Relaxed structures from a DFT study of these cases:
- RuO4 adsorbed on a full inhibitor layer of 1,2,4-triazole (bound by triazole + NH2* → C2H2N3* + NH3; 3.4 per nm²) on amorphous Si3N4 with 4.3 NH2 and 4.3 NH per nm²
- the reaction [C2HN3]H* + RuO4 → [C2HN3]ORuO2(OH)* at a full inhibitor layer of 1,2,4-triazole (bound by triazole + NH2* → C2H2N3* + NH3; 3.4 per nm²) on amorphous Si3N4 with 4.3 NH2 and 4.3 NH per nm²
- the reaction RuO4 → RuO4* (in which the surface's Si-N bond parts) at a full inhibitor layer of 1,2,4-triazole (bound by triazole + NH2* → C2H2N3* + NH3; 3.4 per nm²) on amorphous Si3N4 with 4.3 NH2 and 4.3 NH per nm²
- RuO4 adsorbed on a full inhibitor layer of 1,2,4-triazole (bound by triazole + NH2* → C2H2N3* + NH3; 3.4 per nm²), less one molecule per cell, on amorphous Si3N4 with 4.3 NH2 and 4.3 NH per nm²
- the reaction [C2HN3]H* + RuO4 → [C2HN3]ORuO2(OH)* at a full inhibitor layer of 1,2,4-triazole (bound by triazole + NH2* → C2H2N3* + NH3; 3.4 per nm²), less one molecule per cell, on amorphous Si3N4 with 4.3 NH2 and 4.3 NH per nm²
- the reaction RuO4 → RuO4* (in which the surface's Si-N bond parts) at a full inhibitor layer of 1,2,4-triazole (bound by triazole + NH2* → C2H2N3* + NH3; 3.4 per nm²), less one molecule per cell, on amorphous Si3N4 with 4.3 NH2 and 4.3 NH per nm²

They can include metastable forms and reference structures, such as a clean host or a free molecule. Learned potentials proposed many of the starting structures, and made any amorphous part.

A slab (C6H28N52Si31), relaxed in r2SCAN+rVV10 with the first 39 atoms held:
117
Lattice="10.7284 0 0 0.5929 10.8538 0 0 0 25" pbc="T T F"
H 2.188 4.547 6
H 5.754 2.33 6.18
H 10.494 4.261 6.169
H 3.997 7.335 6.398
H 6.981 8.052 6.418
H 3.483 2.948 6.589
H 6.258 10.457 6.727
H 5.228 4.859 6.786
Si 1.007 4.577 6.898
H 1.956 8.568 7.009
H 10.335 1.802 7.179
N 3.734 6.919 7.282
Si 5.192 1.868 7.478
N 3.711 2.662 7.536
N 8.811 6.255 7.483
H 2.967 10.382 7.474
N 5.474 0.144 7.553
H 8.732 0.884 7.606
H 11.187 8.916 7.608
N 0.959 6.191 7.706
Si 7.428 7.49 7.714
N 8.138 0.096 7.828
Si 4.791 5.75 7.882
Si 2.231 7.385 7.867
N 10.335 8.554 8.019
N 1.193 3.546 8.275
Si 10.277 6.88 8.401
N 3.258 10.443 8.433
Si 10.619 2.415 8.501
N 6.178 6.616 8.522
Si 6.697 0.455 8.707
N 6.376 2.136 8.839
Si 2.889 3.427 8.774
Si 9.291 9.658 8.783
Si 8.696 4.95 8.914
N 7.897 8.588 8.904
N 9.094 3.269 8.985
N 3.942 4.813 9.137
N 2.371 7.853 9.543
Si 2.258 0.799 9.612
N 0.536 1.142 9.568
Si 3.484 9.263 9.639
Si 7.499 3.026 9.844
N 9.802 5.957 9.789
N 7.272 4.738 9.889
N 3.075 2.265 9.997
N 4.981 8.652 10.05
Si 6.64 8.919 10.038
Si 6.418 6.195 10.212
N 7.103 10.53 10.346
N 9.644 10.52 10.321
Si 3.927 5.1 10.817
N 3.415 10.568 10.803
Si 10.525 0.265 10.905
Si 1.959 7.081 11.108
N 7.045 7.584 11.084
N 5.001 6.297 11.214
N 2.302 5.349 11.279
N 7.792 2.453 11.462
Si 10.026 5.757 11.455
Si 8.42 10.353 11.517
Si 3.669 2.454 11.615
N 4.635 3.804 11.602
N 0.963 9.682 11.619
N 11.099 7.065 11.746
Si 4.7 7.937 11.658
N 10.515 4.124 11.85
N 4.745 1.267 12.22
N 3.029 7.994 12.155
Si 4.379 10.71 12.245
N 10.489 1.356 12.289
Si 9.418 2.77 12.319
Si 1.44 4.241 12.319
Si 10.637 8.577 12.442
N 8.953 8.871 12.387
H 5.113 4.02 12.475
N 8.701 6.017 12.505
Si 7.935 7.509 12.501
Si 6.45 1.785 12.561
N 2.219 2.711 12.565
N 5.273 9.282 12.634
N 7.391 0.401 12.91
Si 2.135 9.363 12.858
Si 1.298 1.389 13.199
H 8.622 5.375 13.286
N 2.949 10.831 13.304
H 5.301 9.13 13.637
H 7.808 10.672 13.717
N 6.165 2.88 13.83
N 9.003 3.235 13.915
N 1.498 5.056 13.918
N 0.856 8.808 13.886
H 3.535 5.694 14.048
N 7.075 7.576 14.059
H 6.892 3.478 14.191
N 5.892 6.917 14.274
H 5.375 2.758 14.446
H 9.723 3.784 14.39
H 8.639 2.531 14.543
C 2.563 5.623 14.518
H 0.972 8.135 14.632
N 0.434 5.149 14.77
N 0.87 1.728 14.874
H 9.844 0.571 15.248
C 7.392 8.244 15.193
H 8.296 8.828 15.289
C 5.586 7.246 15.522
C 10.629 1.193 15.654
N 1.746 2.406 15.684
N 2.254 6.09 15.715
C 0.94 5.767 15.822
H 4.679 6.895 15.996
N 6.483 8.062 16.13
H 0.341 5.99 16.692
N 10.799 1.513 16.917
C 1.212 2.254 16.879
H 1.66 2.696 17.756

A slab (C6H28N52O4RuSi31), relaxed in r2SCAN+rVV10 with the first 39 atoms held:
122
Lattice="10.7284 0 0 0.5929 10.8538 0 0 0 25" pbc="T T F"
H 2.188 4.547 6
H 5.754 2.33 6.18
H 10.494 4.261 6.169
H 3.997 7.335 6.398
H 6.981 8.052 6.418
H 3.483 2.948 6.589
H 6.258 10.457 6.727
H 5.228 4.859 6.786
Si 1.007 4.577 6.898
H 1.956 8.568 7.009
H 10.335 1.802 7.179
N 3.734 6.919 7.282
Si 5.192 1.868 7.478
N 3.711 2.662 7.536
N 8.811 6.255 7.483
H 2.967 10.382 7.474
N 5.474 0.144 7.553
H 8.732 0.884 7.606
H 11.187 8.916 7.608
N 0.959 6.191 7.706
Si 7.428 7.49 7.714
N 8.138 0.096 7.828
Si 4.791 5.75 7.882
Si 2.231 7.385 7.867
N 10.335 8.554 8.019
N 1.193 3.546 8.275
Si 10.277 6.88 8.401
N 3.258 10.443 8.433
Si 10.619 2.415 8.501
N 6.178 6.616 8.522
Si 6.697 0.455 8.707
N 6.376 2.136 8.839
Si 2.889 3.427 8.774
Si 9.291 9.658 8.783
Si 8.696 4.95 8.914
N 7.897 8.588 8.904
N 9.094 3.269 8.985
N 3.942 4.813 9.137
N 2.371 7.853 9.543
Si 2.261 0.797 9.614
N 0.539 1.14 9.565
Si 3.487 9.261 9.63
Si 7.5 3.024 9.843
N 9.8 5.957 9.788
N 7.272 4.737 9.887
N 3.072 2.266 10
N 4.982 8.628 10.018
Si 6.641 8.918 10.038
Si 6.425 6.194 10.212
N 7.1 10.531 10.34
N 9.644 10.528 10.317
Si 3.93 5.1 10.826
N 3.429 10.561 10.799
Si 10.528 0.264 10.902
Si 1.953 7.082 11.109
N 7.067 7.577 11.071
N 2.306 5.352 11.295
N 5.018 6.293 11.251
N 7.793 2.452 11.458
Si 10.024 5.75 11.45
Si 8.418 10.364 11.513
Si 3.663 2.455 11.62
N 4.638 3.799 11.601
Si 4.687 7.947 11.63
N 0.969 9.676 11.607
N 11.094 7.062 11.75
N 10.508 4.12 11.855
N 4.742 1.271 12.225
N 3.03 7.996 12.15
Si 4.383 10.711 12.247
N 10.498 1.35 12.284
Si 9.418 2.756 12.322
Si 1.434 4.248 12.337
Si 10.639 8.584 12.44
N 8.956 8.881 12.375
H 5.116 3.988 12.482
N 8.685 5.997 12.5
Si 7.962 7.512 12.485
Si 6.45 1.786 12.561
N 2.218 2.721 12.576
N 5.28 9.279 12.584
N 7.381 0.399 12.907
Si 2.137 9.369 12.855
Si 1.299 1.394 13.209
N 2.95 10.835 13.298
H 8.82 5.512 13.382
H 5.637 9.222 13.532
H 7.817 10.671 13.721
N 6.169 2.919 13.815
N 9.004 3.135 13.942
N 1.413 5.068 13.937
N 0.858 8.82 13.88
N 7.115 7.523 14.063
H 7.006 3.324 14.221
H 6.225 5.589 14.237
H 3.435 5.675 14.262
H 9.689 3.733 14.409
H 8.771 2.352 14.541
H 5.478 2.659 14.509
C 2.422 5.632 14.632
C 6.336 6.584 14.649
H 0.968 8.17 14.647
N 11.002 5.189 14.687
N 7.031 8.659 14.829
N 0.893 1.737 14.889
H 9.945 0.495 15.378
N 1.76 2.489 15.644
C 10.717 1.167 15.724
N 5.758 7.027 15.749
H 8.088 9.876 15.705
C 0.69 5.814 15.774
N 2.009 6.121 15.786
C 6.208 8.304 15.814
O 4.937 1.126 16.21
O 8.088 10.73 16.19
H 10.744 6.055 16.582
O 5.789 9.135 16.752
C 1.287 2.337 16.864
N 0.194 1.533 16.97
Ru 5.867 0.05 17.1
H 1.745 2.83 17.709
O 6.259 0.125 18.72
